Relaxed structures: amorphous SiO2/HfO2 with an oxide layer of 50% Ag and 50% Ti

Each slab has the added oxide between SiO2 below and HfO2 above. Learned potentials melted, quenched and relaxed it. DFT then relaxed only its middle, for up to 12 steps.

A slab (Ag4Hf24O106Si24Ti4), relaxed in r2SCAN:
162
Lattice="10.5 0 0 0 10.5 0 0 0 29" pbc="T T F"
O 4.233 2.712 5.439
O 6.726 3.791 5.369
O 1.91 1.123 5.828
O 9.252 4.657 5.865
O 4.84 5.424 6.033
Si 5.255 3.833 6.054
O 0.233 6.815 6.182
O 0.331 9.541 6.204
Si 3.357 1.663 6.355
Si 7.985 3.82 6.397
O 4.16 0.255 6.583
O 8.288 2.269 6.715
O 8.543 8.26 6.658
Si 10.364 5.351 6.82
Si 10.164 8.204 6.817
Si 1.011 0.326 6.93
O 1.026 4.237 6.963
O 6.202 9.382 7.057
O 4.175 7.852 7.189
Si 4.406 6.244 7.399
Si 4.647 9.438 7.436
O 10.489 1.35 7.635
O 2.946 2.609 7.636
O 5.408 3.419 7.651
Si 7.622 9.087 7.71
O 7.623 4.59 7.787
O 3.037 5.492 7.789
Si 8.918 1.454 7.954
Si 2.288 4.052 7.964
O 8.337 10.475 8.047
O 1.908 10.267 8.154
O 9.9 5.67 8.353
O 10.433 8.205 8.431
Si 6.268 4.406 8.64
O 5.475 5.844 8.607
O 4.267 9.809 8.977
O 7.386 8.302 9.096
O 8.599 2.178 9.351
Si 10.288 6.881 9.358
O 1.827 3.864 9.493
Si 2.724 9.615 9.452
O 2.643 7.969 9.681
O 6.44 3.623 10.021
O 0.836 6.179 10.353
O 9.225 7.33 10.511
Si 8.175 8.554 10.504
Si 7.79 2.889 10.568
O 8.966 9.964 10.744
Si 1.591 4.815 10.754
Si 3.22 7.146 11.005
O 2.508 10.251 10.955
O 4.829 7.289 11.115
O 3.002 5.528 11.189
O 7.554 1.622 11.543
O 8.463 4.044 11.48
O 7.094 8.482 11.666
Si 8.818 0.63 11.884
O 0.939 3.933 11.912
O 10.224 1.466 12.019
Si 5.603 8.255 12.173
O 2.571 7.978 12.252
O 4.693 9.599 12.286
Si 3.058 9.552 12.373
Si 0.377 2.719 12.893
Ag 3.639 3.857 13.2
O 8.328 10.437 13.25
Ti 8.065 4.247 13.283
O 6.217 4.962 13.271
O 5.77 7.59 13.627
O 1.68 2.315 13.78
O 9.648 3.278 13.776
O 2.638 10.05 13.835
O 8.701 5.899 13.904
Ag 0.204 6.863 13.902
Si 5.492 6.087 14.186
O 3.892 5.955 14.275
O 7.262 2.951 14.485
O 0.104 9.569 14.653
Ti 8.888 9.899 14.859
O 1.788 7.582 15.263
O 1.169 4.431 15.376
Ti 1.793 9.524 15.412
O 8.244 8.361 15.484
O 6.202 6.106 15.695
Hf 8.155 6.417 15.741
Hf 2.095 2.65 15.793
O 3.688 3.937 15.841
Hf 2.491 5.787 15.8
O 8.649 0.794 16.091
Ti 7.951 2.729 16.071
O 1.675 0.665 16.212
O 8.683 4.471 16.277
Ag 4.693 0.525 17.113
O 3.018 9.02 17.195
O 6.496 2.867 17.262
O 5.907 9.24 17.387
O 1.023 2.889 17.53
O 3.968 5.964 17.51
O 9.377 6.705 17.479
O 0.368 9.22 17.49
O 3.535 2.255 17.568
O 1.301 5.792 17.58
Hf 4.657 3.901 17.72
O 9.107 2.529 17.789
Hf 10.11 4.433 17.872
Hf 4.51 7.884 17.91
Hf 9.626 0.557 17.982
Si 9.915 8.055 18.209
O 8.674 9.068 18.484
Ag 7.235 6.257 19.007
Hf 1.951 9.452 19.025
Hf 2.136 2.305 19.155
Hf 7.412 2.806 19.206
O 3.232 4.094 19.237
O 8.527 4.465 19.169
Hf 6.789 9.748 19.156
O 2.998 0.519 19.349
O 8.173 0.828 19.257
Hf 2.248 5.818 19.282
O 0.505 0.757 19.441
O 3.075 7.75 19.397
O 5.785 4.052 19.466
O 0.353 7.747 19.516
O 5.757 7.893 19.545
O 5.731 0.818 19.631
O 0.667 4.351 19.645
O 1.672 2.516 21.245
O 6.922 2.519 21.244
O 1.669 6.007 21.246
O 6.921 6.009 21.246
O 1.668 9.508 21.242
O 6.917 9.512 21.241
O 4.394 2.509 21.445
O 9.643 2.51 21.439
O 4.392 6.007 21.445
O 9.642 6.01 21.442
O 4.389 9.505 21.439
O 9.641 9.511 21.433
Hf 0.255 0.76 21.725
Hf 5.503 0.757 21.726
Hf 0.258 4.26 21.729
Hf 5.508 4.259 21.733
Hf 0.254 7.759 21.725
Hf 5.503 7.757 21.728
Hf 2.919 2.506 22.832
Hf 8.17 2.508 22.829
Hf 2.918 6.004 22.834
Hf 8.17 6.009 22.831
Hf 2.917 9.503 22.829
Hf 8.169 9.509 22.825
O 1.621 0.761 23.198
O 6.872 0.763 23.198
O 9.314 0.757 23.25
O 1.625 4.259 23.207
O 6.876 4.262 23.208
O 1.621 7.756 23.201
O 6.873 7.764 23.2
O 4.062 0.751 23.252
O 4.067 4.255 23.258
O 9.317 4.258 23.252
O 4.063 7.756 23.256
O 9.314 7.762 23.25

A slab (Ag4Hf24O106Si24Ti4), relaxed in r2SCAN:
162
Lattice="10.5 0 0 0 10.5 0 0 0 29" pbc="T T F"
O 2.177 1.953 5.079
O 4.917 3.121 5.341
O 10.025 1.533 5.497
O 7.594 2.522 5.593
O 1.139 9.95 5.599
O 7.888 10.375 5.726
Si 1.027 1.058 5.857
Si 3.613 2.255 5.852
O 4.228 0.771 6.026
Si 8.544 1.323 6.142
O 7.317 7.693 6.123
Si 6.32 3.353 6.178
O 6.665 4.953 6.185
O 0.892 7.412 6.338
O 9.104 5.886 6.458
O 3.289 8.769 6.477
Si 1.653 8.799 6.646
O 0.946 4.78 6.68
Si 7.343 9.203 6.726
Si 7.544 6.204 6.766
Si 0.102 6.146 6.987
Si 4.272 9.977 6.995
O 5.803 9.532 7.118
O 3.107 3.1 7.152
O 1.308 1.248 7.463
O 6.145 2.661 7.656
Si 2.081 4.221 7.687
O 8.712 1.345 7.786
O 3.034 5.487 8.043
O 8.376 9.32 8.006
O 1.35 9.315 8.188
O 7.179 6.339 8.344
O 3.615 0.023 8.38
Si 2.012 0.276 8.574
O 10.498 6.438 8.567
Si 8.544 0.18 8.91
O 5.314 4.719 8.912
Si 6.215 3.401 9.094
O 1.468 3.768 9.124
Si 4.054 5.621 9.251
O 7.667 4.042 9.439
O 4.202 7.218 9.396
O 7.153 0.476 9.74
Si 7.604 5.634 9.758
O 1.7 0.979 9.979
O 9.577 10.252 10.072
Si 10.445 6.526 10.175
O 5.811 2.541 10.377
O 8.993 5.954 10.478
Si 1.936 4.352 10.575
O 3.434 4.932 10.564
O 0.135 8 10.796
Si 4.202 8.056 10.758
O 3.295 9.386 10.823
O 6.61 6.173 10.931
Si 6.452 1.19 11.029
O 0.977 5.578 10.968
O 5.714 8.581 10.996
Si 9.578 9.131 11.284
Si 1.473 1.621 11.448
O 8.167 8.355 11.532
O 1.992 3.153 11.63
O 5.114 0.609 11.736
Si 6.774 7.596 11.727
O 10.436 1.726 11.865
O 3.761 7.165 12.039
Si 3.738 10.356 12.054
O 7.584 1.337 12.196
O 2.481 0.795 12.421
O 9.907 9.855 12.677
Ti 9.204 1.092 13.05
O 6.255 7.356 13.262
O 3.975 9.438 13.393
Ti 4.465 7.483 13.689
O 9.531 2.344 14.337
Ag 3.132 3.69 14.397
O 3.58 6.035 14.469
Ag 1.494 6.601 14.604
O 8.795 0.015 14.966
O 10.084 7.395 15.043
O 2.952 1.601 15.25
O 5.925 0.057 15.296
Hf 3.613 10.077 15.366
O 1.73 9.426 15.48
Ag 9.058 5.603 15.55
O 4.357 8.118 15.591
Hf 10.257 9.098 15.925
Si 7.399 10.383 15.888
Ag 5.407 2.24 16.323
Hf 9.382 2.175 16.285
O 8.155 3.797 16.428
O 4.21 4.545 16.409
Ti 4.021 6.437 16.451
O 0.642 3.206 16.639
O 7.878 9.182 16.87
O 7.66 1.126 17.023
O 0.381 0.616 17.06
Hf 2.149 1.756 17.088
O 3.795 0.362 17.226
O 2.681 6.404 17.653
O 5.386 6.301 17.753
O 10.224 8.452 17.839
O 9.468 5.454 18.166
O 2.586 3.471 18.257
O 5.814 3.538 18.348
Ti 4.25 4.412 18.264
Hf 7.781 4.069 18.409
Hf 0.514 4.07 18.505
O 5.736 8.996 18.455
O 9.391 2.849 18.586
O 2.413 9.016 18.566
Hf 7.435 10.177 18.754
Hf 0.662 10.02 19.021
O 2.184 1.046 19.098
Hf 4.136 10.055 19.066
O 5.841 0.91 19.223
O 9.305 0.353 19.292
Hf 9.509 7.122 19.424
Hf 5.897 7.219 19.505
Hf 2.416 7.228 19.575
O 7.82 8.227 19.601
O 7.464 5.613 19.731
O 0.852 5.647 19.759
O 4.062 5.565 19.779
O 0.582 8.223 20.14
O 4.155 8.153 20.12
O 0.643 3.08 20.427
O 7.614 3.026 20.451
O 4.116 2.97 20.631
O 0.637 0.532 20.949
O 4.008 0.471 20.922
Hf 9.322 1.76 20.908
O 7.578 0.516 20.953
Hf 5.864 1.945 21.048
Hf 2.377 1.973 21.085
O 2.354 6.415 21.514
O 5.856 6.414 21.509
O 9.368 6.411 21.513
Hf 0.626 4.877 21.713
Hf 4.126 4.881 21.711
Hf 7.631 4.878 21.711
O 2.375 3.892 22.21
O 5.876 3.894 22.208
O 9.375 3.888 22.218
O 2.359 8.985 22.191
O 5.864 8.987 22.179
O 9.359 8.981 22.194
Hf 0.605 10.084 22.738
Hf 4.106 10.086 22.728
Hf 7.607 10.086 22.74
O 2.365 0.922 22.893
O 5.863 0.922 22.895
O 9.366 0.918 22.911
Hf 2.362 7.317 23.32
Hf 5.863 7.322 23.315
Hf 9.365 7.314 23.321
O 7.616 6.069 23.449
O 0.616 6.063 23.458
O 4.115 6.067 23.452
O 0.611 8.504 24.04
O 4.118 8.508 24.031
O 7.605 8.507 24.04

A slab (Ag4Hf24O106Si24Ti4), relaxed in r2SCAN:
162
Lattice="10.5 0 0 0 10.5 0 0 0 29" pbc="T T F"
O 7.251 0.693 5.487
O 0.292 7.362 5.518
O 4.544 0.043 5.571
O 1.915 9.595 5.643
O 9.718 9.804 5.603
O 3.735 7.748 5.712
O 0.119 4.393 5.936
O 5.562 2.706 5.961
Si 5.759 1.071 6.124
Si 0.486 8.895 6.087
Si 3.477 9.357 6.093
Si 8.717 0.44 6.219
O 9.642 1.796 6.217
O 4.323 5.068 6.217
Si 0.344 5.976 6.414
Si 3.5 6.407 6.674
Si 5.507 4.121 6.833
Si 10.071 3.192 6.93
O 1.92 6.02 6.892
O 6.832 5.11 6.964
O 9.479 6.137 7.344
O 5.866 0.78 7.72
O 8.721 3.647 7.695
O 0.529 8.757 7.721
O 3.595 9.379 7.721
O 8.28 10.356 7.69
Si 8.234 5.179 7.831
O 0.654 3.058 8.146
O 4.152 6.838 8.101
O 6.113 8.684 8.107
O 5.189 3.599 8.341
Si 6.819 10.139 8.374
Si 4.563 8.34 8.525
O 0.574 0.648 8.717
O 2.966 1.987 8.854
Si 1.359 1.99 9.093
Si 0.458 9.596 9.094
Si 3.984 3.172 9.365
O 8.167 5.533 9.424
O 2.969 4.429 9.572
O 0.33 5.179 9.913
O 2.189 6.899 9.95
O 9.59 9.314 9.93
O 7.133 10.352 9.947
O 4.217 8.532 10.094
O 1.672 9.357 10.133
Si 1.887 5.369 10.321
Si 9.324 5.197 10.543
O 0.985 2.37 10.627
Si 2.701 8.241 10.642
O 4.663 2.638 10.743
Si 8.522 10.178 10.794
O 9.083 3.634 10.979
O 9.179 1.115 11.147
Si 10.08 2.423 11.431
O 9.25 6.177 11.813
O 3.529 0.419 11.862
O 2.136 5.253 11.907
Si 4.259 1.865 12.132
O 8.161 9.484 12.186
O 2.793 8.143 12.284
Ag 7.362 2.678 12.572
O 5.611 9.032 12.744
O 3.208 2.851 12.89
O 10.421 2.676 12.966
Ti 3.941 9.568 12.996
O 5.506 1.526 13.095
Ti 2.444 6.179 13.414
Si 7.11 9.168 13.378
O 7.576 4.842 13.566
Ti 8.581 6.259 13.561
Ag 5.317 4.411 13.762
O 7.514 7.694 13.914
O 4.157 6.448 14.031
O 0.891 6.588 14.14
Si 0.016 2.201 14.528
Si 2.849 2.979 14.486
O 9.638 0.879 14.648
O 7.098 10.249 14.572
O 2.27 4.534 14.653
O 3.887 10.198 14.68
O 1.601 2.009 14.849
O 6.994 2.671 15.097
O 4.186 2.681 15.298
O 9.132 5.848 15.317
Hf 5.706 1.193 15.389
O 10.005 3.51 15.384
Hf 0.572 5.284 15.705
Hf 7.806 4.282 15.822
Hf 4.804 6.818 15.924
O 6.34 5.557 16.013
Ti 8.655 0.232 16.116
O 2.836 7.702 16.176
O 5.276 8.648 16.477
Hf 3.344 9.677 16.672
O 0.408 6.997 16.843
O 9.187 9.078 16.814
O 7.103 0.765 16.886
O 1.696 0.056 17.241
O 4.545 0.775 17.198
O 9.556 1.331 17.222
O 1.483 4.888 17.506
Ag 6.97 8.093 17.499
O 4.109 6.045 17.612
Si 9.872 7.909 17.693
O 8.173 3.86 17.772
Hf 2.202 7.002 18.035
O 5.528 3.402 18.231
O 8.637 6.981 18.227
O 3.059 8.759 18.588
O 0.466 8.396 18.807
Hf 8.67 1.849 18.856
Hf 4.776 1.742 18.952
Hf 1.408 10.212 19.148
Hf 4.725 4.891 19.16
Hf 8.556 5.167 19.247
O 9.952 3.339 19.429
O 3.252 3.353 19.366
Hf 1.337 4.159 19.394
Ag 5.203 8.767 19.455
O 6.691 1.275 19.643
O 3.103 0.741 19.726
O 10.178 0.711 19.682
O 6.595 5.746 19.683
O 10.406 5.81 19.713
O 2.853 5.927 19.712
O 1.402 9.956 21.349
O 8.397 9.956 21.348
O 1.4 4.706 21.352
O 4.9 4.704 21.35
O 8.397 4.706 21.353
O 4.898 9.953 21.351
O 1.4 1.983 21.545
O 4.899 1.98 21.546
O 8.399 1.982 21.544
O 1.399 7.231 21.544
O 4.899 7.228 21.545
O 8.398 7.23 21.545
Hf 3.148 0.865 21.836
Hf 6.649 0.865 21.836
Hf 10.149 0.868 21.832
Hf 3.148 6.115 21.834
Hf 6.648 6.115 21.836
Hf 10.148 6.116 21.836
Hf 4.9 3.45 22.934
Hf 1.401 3.451 22.936
Hf 8.399 3.451 22.936
Hf 1.4 8.701 22.932
Hf 4.899 8.699 22.934
Hf 8.399 8.701 22.932
O 3.15 4.742 23.307
O 6.647 4.742 23.308
O 10.149 4.744 23.309
O 3.148 9.992 23.308
O 6.649 9.992 23.307
O 10.148 9.994 23.302
O 3.149 2.301 23.363
O 6.65 2.301 23.362
O 10.149 2.303 23.36
O 3.148 7.551 23.359
O 6.649 7.551 23.361
O 10.149 7.554 23.36

A slab (Ag4Hf24O106Si24Ti4), relaxed in r2SCAN:
162
Lattice="10.5 0 0 0 10.5 0 0 0 29" pbc="T T F"
O 6.674 5.241 5.498
O 9.338 4.465 5.638
O 5.724 2.921 5.742
O 8.583 6.984 5.727
O 5.652 0.36 5.871
O 0.932 2.723 6.014
O 3.814 4.537 5.953
O 0.122 8.522 5.969
O 7.84 9.416 5.965
Si 8.158 5.497 6.127
O 5.369 8.294 6.118
O 1.144 0.239 6.212
Si 5.435 4.437 6.196
O 3.397 1.702 6.305
O 3.029 6.829 6.334
Si 9.041 8.372 6.383
Si 5.002 1.686 6.488
Si 6.322 9.556 6.531
Si 0.051 3.935 6.592
Si 1.845 1.586 6.715
O 1.177 5.092 6.814
Si 1.333 9.261 6.816
Si 2.759 5.348 6.915
Si 4.019 7.942 6.949
O 2.973 9.179 6.859
O 5.596 4.886 7.758
O 8.157 5.403 7.755
O 5.412 1.902 8.033
O 9.838 3.473 7.987
O 8.956 8.503 8.005
O 6.14 9.698 8.149
O 1.737 1.59 8.334
O 4.577 7.365 8.386
O 0.969 8.95 8.373
O 3.217 5.222 8.498
Si 8.679 4.283 8.805
Si 4.744 5.787 8.812
Si 9.995 9.21 9.018
O 9.903 0.354 9.067
O 7.448 3.324 9.263
Si 6.207 2.283 9.433
Si 0.732 1.169 9.518
Si 6.361 9.815 9.748
O 6.807 0.871 10.015
O 9.207 4.898 10.177
O 5.471 5.907 10.214
O 0.288 2.478 10.353
O 7.327 8.673 10.443
O 4.899 9.658 10.428
O 1.587 0.201 10.5
O 9.857 8.694 10.529
O 5.235 2.971 10.588
O 2.72 3.191 11.15
Si 8.599 8.22 11.441
Si 1.18 3.008 11.597
Si 5.071 6.295 11.734
Si 4.189 3.442 11.773
Si 9.476 5.136 11.751
O 9.085 6.715 11.871
O 0.51 4.462 11.975
O 4.285 7.696 12.024
Si 4.54 9.332 11.962
Si 1.756 0.197 12.103
O 4.042 5.087 12.06
O 3.287 10.229 12.428
O 1.31 1.705 12.598
O 6.441 6.209 12.563
O 8.248 8.947 12.846
O 8.662 4.333 12.923
O 0.856 9.607 12.858
O 5.744 9.695 12.96
O 4.558 2.893 13.234
Ag 6.902 2.94 13.235
Ag 2.381 5.249 13.749
Si 7.024 9.284 13.88
O 0.148 5.906 14.414
Ti 6.65 6.139 14.401
O 0.825 3.287 14.65
O 6.543 7.94 14.719
Ti 0.923 9.394 14.69
Hf 9.591 4.231 14.841
O 5.18 5.273 14.834
O 7.355 10.45 14.894
Ag 4.107 7.484 14.956
O 10.146 8.399 15.2
Ti 4.634 3.428 15.338
O 1.008 0.501 15.475
O 6.036 2.465 15.467
O 8.78 2.557 15.51
O 7.944 5.477 15.543
O 2.185 8.411 15.717
O 3.165 2.475 15.845
Ti 1.383 2.177 15.91
O 2.438 5.6 15.998
Hf 0.682 6.769 16.071
Hf 7.606 1.292 16.355
O 10.184 4.754 16.889
O 4.739 4.146 17.281
O 4.072 0.045 17.393
O 8.943 0.319 17.387
O 9.626 7.299 17.407
O 4.269 7.405 17.488
Hf 8.362 5.677 17.581
O 0.689 2.114 17.69
Hf 2.937 8.978 17.691
Hf 3.208 5.508 17.847
O 6.468 1.764 18.07
O 1.755 7.063 18.119
O 7.84 3.912 18.345
O 6.697 6.208 18.392
Ag 2.692 1.967 18.503
O 1.171 9.545 18.466
O 1.87 4.351 18.732
O 6.497 9.256 18.742
Hf 10.175 0.433 18.815
Hf 5.34 0.34 18.94
Hf 5.88 3.739 18.891
Hf 10.495 3.854 18.878
Hf 5.53 7.589 19.09
Hf 0.095 7.68 19.099
O 9.643 5.728 19.442
O 4.412 5.615 19.532
O 3.981 9.098 19.54
O 4.513 2.241 19.573
O 9.572 2.196 19.61
O 9.405 9.195 19.605
O 0.233 0.431 21.181
O 5.481 0.423 21.176
O 0.227 3.94 21.178
O 5.475 3.926 21.171
O 0.234 7.445 21.188
O 5.483 7.421 21.179
O 2.952 0.429 21.373
O 8.202 0.43 21.377
O 2.946 3.929 21.364
O 8.198 3.935 21.371
O 2.953 7.432 21.376
O 8.204 7.434 21.383
Hf 4.062 2.18 21.653
Hf 9.312 2.184 21.658
Hf 4.066 5.678 21.654
Hf 9.316 5.684 21.667
Hf 4.068 9.18 21.66
Hf 9.32 9.184 21.672
Hf 1.479 0.433 22.766
Hf 6.728 0.427 22.764
Hf 1.478 3.933 22.761
Hf 6.724 3.928 22.759
Hf 1.484 7.434 22.771
Hf 6.729 7.427 22.767
O 0.178 2.191 23.132
O 5.427 2.179 23.13
O 0.185 5.688 23.141
O 5.431 5.672 23.133
O 5.432 9.176 23.137
O 2.622 2.183 23.183
O 7.869 2.18 23.183
O 2.628 5.678 23.182
O 7.874 5.677 23.192
O 0.184 9.192 23.152
O 2.627 9.184 23.188
O 7.874 9.181 23.194

A slab (Ag4Hf24O106Si24Ti4), relaxed in r2SCAN:
162
Lattice="10.5 0 0 0 10.5 0 0 0 29" pbc="T T F"
O 9.456 5.36 5.398
O 6.75 5.894 5.42
O 4.896 7.964 5.394
O 4.37 0.25 5.694
O 0.571 7.324 5.694
O 1.628 4.806 5.78
O 2.514 9.02 5.796
O 4.18 5.397 5.852
Si 5.356 6.507 6.013
O 3.513 2.834 6.139
Si 0.357 5.767 6.133
Si 4.083 9.208 6.118
O 0.042 10.028 6.148
O 6.089 2.103 6.161
Si 8.049 5.33 6.225
Si 1.043 8.726 6.355
Si 4.574 1.642 6.512
Si 3.06 4.377 6.453
O 7.927 3.803 6.733
O 8.487 1.21 6.93
Si 7.349 2.369 7.142
Si 9.803 0.37 7.352
O 8.207 6.273 7.545
O 5.62 6.753 7.596
O 4.476 9.098 7.699
O 0.142 5.611 7.754
O 1.114 8.47 7.947
O 4.504 1.344 8.117
O 0.369 1.413 8.057
O 2.906 4.525 8.076
Si 4.758 7.742 8.533
O 9.441 9.755 8.481
O 6.78 2.412 8.678
Si 9.351 6.058 8.659
O 3.315 7.041 8.699
Si 0.017 8.71 9.105
Si 5.51 1.635 9.335
Si 2.985 5.572 9.3
O 9.724 7.404 9.507
Si 0.798 0.949 9.618
O 5.973 0.193 9.843
O 9.027 5.031 9.856
O 5.589 8.108 9.878
O 2.32 0.661 10.085
O 1.579 5.63 10.083
O 0.563 9.771 10.218
O 4.122 5.297 10.443
O 10.307 1.81 10.511
O 4.856 2.474 10.552
Si 5.451 9.478 10.768
Si 2.238 9.663 11.093
O 1.812 7.993 11.202
O 3.881 9.517 11.151
Si 9.13 5.122 11.492
Si 1.409 6.443 11.491
Si 9.711 2.083 12.008
O 10.404 6.065 11.97
O 9.31 3.633 12.072
Si 4.102 5.476 12.069
O 7.73 5.656 12.074
O 6.414 9.661 12.065
O 8.409 1.129 12.198
Si 4.644 2.485 12.162
O 2.541 5.79 12.503
O 3.176 1.967 12.586
O 4.992 6.715 12.648
O 1.806 10.205 12.554
O 4.654 4.054 12.69
O 5.844 1.623 12.837
Si 7.05 0.478 12.868
O 0.492 1.915 12.992
Si 1.92 1.166 13.245
Ti 6.805 6.52 13.385
O 7.995 7.816 13.662
Ag 3.812 8.02 14.169
O 7.391 10.499 14.348
O 6.327 5.382 14.682
O 2.149 0.99 14.815
Ag 1.389 3.753 15.037
O 10.076 10.066 15.125
Ti 8.22 8.874 15.195
Ag 9.569 5.514 15.496
O 9.826 3.403 15.572
Ti 5.206 4.126 15.57
Ag 5.535 0.373 15.718
O 6.52 8.276 15.678
O 2.461 8.761 15.664
O 6.158 2.684 15.807
O 9.518 7.614 15.8
Ti 1.142 10.189 15.792
O 3.373 3.645 15.917
O 1.071 1.29 17.261
Hf 9.754 2.599 17.321
O 5.479 4.614 17.281
O 8.203 9.293 17.333
O 4.562 9.521 17.365
O 8.028 1.443 17.488
O 4.498 6.976 17.544
O 0.871 9.296 17.499
O 1.171 6.781 17.582
Hf 2.834 8.189 17.609
Hf 2.661 2.729 17.672
O 7.923 6.795 17.705
Hf 6.269 8.138 17.655
O 4.528 1.833 17.768
Hf 9.762 7.874 17.799
Hf 6.48 2.813 17.945
O 8.354 3.902 18.033
O 0.748 3.771 18.129
O 3.054 4.298 18.838
Hf 8.11 0.083 19.021
Hf 4.554 0.214 19.034
Hf 4.65 5.536 19.031
Hf 0.97 0.12 19.103
Hf 1.271 5.479 19.066
Hf 7.869 5.465 19.149
O 2.791 9.519 19.166
O 6.328 9.53 19.166
O 9.844 1.464 19.44
O 9.834 6.392 19.435
O 9.765 9.339 19.372
O 2.654 1.537 19.47
O 6.372 1.491 19.534
O 6.238 4.214 19.498
O 6.251 6.818 19.537
O 2.868 6.747 19.55
O 1.058 0.337 21.188
O 4.568 0.337 21.189
O 8.059 0.336 21.192
O 1.058 5.588 21.188
O 4.565 5.588 21.19
O 8.059 5.585 21.192
O 1.057 2.861 21.381
O 4.56 2.862 21.383
O 8.057 2.86 21.389
O 1.06 8.112 21.38
O 4.562 8.112 21.384
O 8.06 8.111 21.386
Hf 2.81 1.748 21.672
Hf 6.309 1.745 21.677
Hf 9.807 1.746 21.675
Hf 2.81 6.998 21.672
Hf 6.311 6.995 21.676
Hf 9.809 6.997 21.674
Hf 1.059 4.332 22.77
Hf 4.56 4.332 22.772
Hf 8.058 4.331 22.775
Hf 1.061 9.582 22.77
Hf 4.563 9.582 22.773
Hf 8.062 9.581 22.775
O 2.811 0.374 23.141
O 9.81 0.374 23.147
O 2.808 5.624 23.142
O 6.309 5.622 23.149
O 9.808 5.624 23.146
O 6.31 0.372 23.151
O 2.808 3.184 23.196
O 6.306 3.181 23.202
O 9.81 3.183 23.199
O 2.81 8.434 23.197
O 6.311 8.431 23.201
O 9.813 8.433 23.198

A slab (Ag4Hf24O106Si24Ti4), relaxed in r2SCAN:
162
Lattice="10.5 0 0 0 10.5 0 0 0 29" pbc="T T F"
O 3.771 7.743 5.496
O 9.585 5.311 5.6
O 9.465 2.635 5.723
O 9.933 0.17 5.774
O 1.26 6.575 5.773
O 5.697 9.625 5.777
O 1.648 9.165 5.874
O 7.476 1.032 6.137
Si 2.315 7.725 6.192
O 9.752 8.157 6.153
Si 10.224 6.617 6.338
O 6.062 6.858 6.267
Si 5.131 8.196 6.283
Si 9.016 1.282 6.49
O 4.958 1.707 6.473
Si 9.757 3.975 6.528
Si 0.182 9.459 6.49
Si 6.038 0.501 6.599
O 5.662 4.224 6.842
O 0.708 3.971 7.245
Si 4.71 3.021 7.411
O 3.136 3.356 7.439
Si 5.891 5.716 7.441
O 8.655 4.036 7.716
O 2.402 7.455 7.802
O 9.818 6.382 7.909
O 4.741 8.423 7.854
O 9.345 1.273 8.111
O 0.458 9.829 8.066
O 6.136 0.165 8.159
Si 1.774 3.389 8.31
O 4.539 5.926 8.333
O 7.151 5.95 8.43
Si 8.667 5.42 8.55
Si 3.788 7.325 8.609
O 1.317 1.88 8.741
Si 0.189 0.711 8.9
O 5.104 2.772 8.956
O 1.727 4.402 9.55
Si 6.689 0.071 9.668
O 8.135 9.868 9.895
O 8.882 5.199 10.124
O 3.866 7.585 10.162
O 0.026 0.303 10.448
O 6.73 1.543 10.371
Si 5.366 2.412 10.5
O 5.629 9.68 10.525
Si 1.634 4.925 11.077
Si 9.165 10.182 11.133
O 4.292 1.357 11.217
Ag 6.108 7.295 11.165
O 1.769 6.516 11.258
O 5.385 3.763 11.374
Si 9.191 4.921 11.693
Si 4.645 10.295 11.693
O 2.787 4.054 11.811
O 0.257 4.552 11.805
O 9.481 8.817 11.913
O 3.293 9.484 11.853
Ti 3.136 7.501 11.956
O 8.62 0.838 12.082
Ag 1.934 1.595 12.185
O 8.501 3.565 12.243
O 4.414 6.053 12.329
Si 4.273 4.433 12.39
O 8.756 6.295 12.478
Si 8.971 2.161 12.995
O 5.569 10.274 13.032
Si 8.936 7.809 13.101
O 0.062 2.066 13.342
O 7.41 8.341 13.422
O 2.694 7.766 13.662
O 4.296 3.673 13.79
Si 6.221 9.242 14.135
O 8.024 2.082 14.296
O 9.993 7.881 14.314
Ag 0.5 10.369 14.586
O 5.118 8.275 14.723
Ag 0.474 2.837 15.337
Ti 3.346 8.104 15.326
O 6.81 10.172 15.308
Ti 4.96 3.358 15.493
Si 7.592 1.146 15.597
O 2.383 9.624 15.647
O 6.065 1.992 15.713
O 9.159 0.475 15.782
O 5.874 4.807 15.77
O 9.843 5.569 15.797
Ti 0.348 7.012 15.83
O 2.237 6.677 15.909
O 3.849 3.461 17.046
O 0.112 8.475 17.075
O 7.534 1.037 17.344
O 0.756 3.604 17.326
O 4.256 8.761 17.268
O 4.204 0.826 17.525
O 7.807 3.725 17.473
O 0.773 0.705 17.574
O 7.762 6.266 17.581
O 7.663 9.021 17.556
Hf 2.555 10.179 17.639
Hf 6.162 5.038 17.741
O 4.255 5.992 17.657
O 0.719 6.107 17.744
Hf 9.396 10.149 17.655
Hf 9.439 4.925 17.775
Hf 2.461 4.959 17.792
Hf 5.904 10.075 17.792
Hf 0.72 2.264 18.963
Hf 4.169 2.297 18.951
Hf 7.697 2.35 18.981
O 5.853 3.471 19.043
Hf 4.188 7.498 18.993
O 2.337 8.702 18.972
Hf 0.599 7.6 19.07
Hf 7.71 7.643 19.063
O 9.531 3.438 19.238
O 2.472 3.491 19.221
O 9.348 0.952 19.328
O 5.855 8.742 19.279
O 9.476 8.777 19.335
O 5.983 0.943 19.413
O 2.49 0.957 19.434
O 2.483 6.205 19.487
O 9.417 6.205 19.48
O 5.99 6.255 19.479
O 0.692 2.106 21.118
O 4.198 2.105 21.111
O 7.696 2.106 21.114
O 0.697 7.356 21.128
O 4.199 7.357 21.128
O 7.7 7.36 21.129
O 0.698 4.831 21.315
O 4.198 4.831 21.311
O 7.697 4.833 21.316
O 0.696 10.079 21.315
O 4.197 10.077 21.314
O 7.697 10.078 21.322
Hf 2.447 0.695 21.598
Hf 5.947 0.693 21.599
Hf 9.446 0.696 21.604
Hf 2.448 5.948 21.609
Hf 5.947 5.948 21.608
Hf 9.448 5.949 21.61
Hf 0.697 3.359 22.702
Hf 4.197 3.358 22.696
Hf 7.695 3.357 22.7
Hf 0.697 8.613 22.71
Hf 4.196 8.612 22.711
Hf 7.697 8.61 22.714
O 2.448 2.066 23.067
O 5.946 2.064 23.069
O 9.443 2.066 23.075
O 2.449 4.506 23.129
O 5.945 4.505 23.129
O 9.447 4.506 23.13
O 2.447 7.318 23.082
O 5.948 7.316 23.084
O 9.45 7.318 23.085
O 2.447 9.762 23.132
O 5.943 9.759 23.136
O 9.448 9.761 23.136
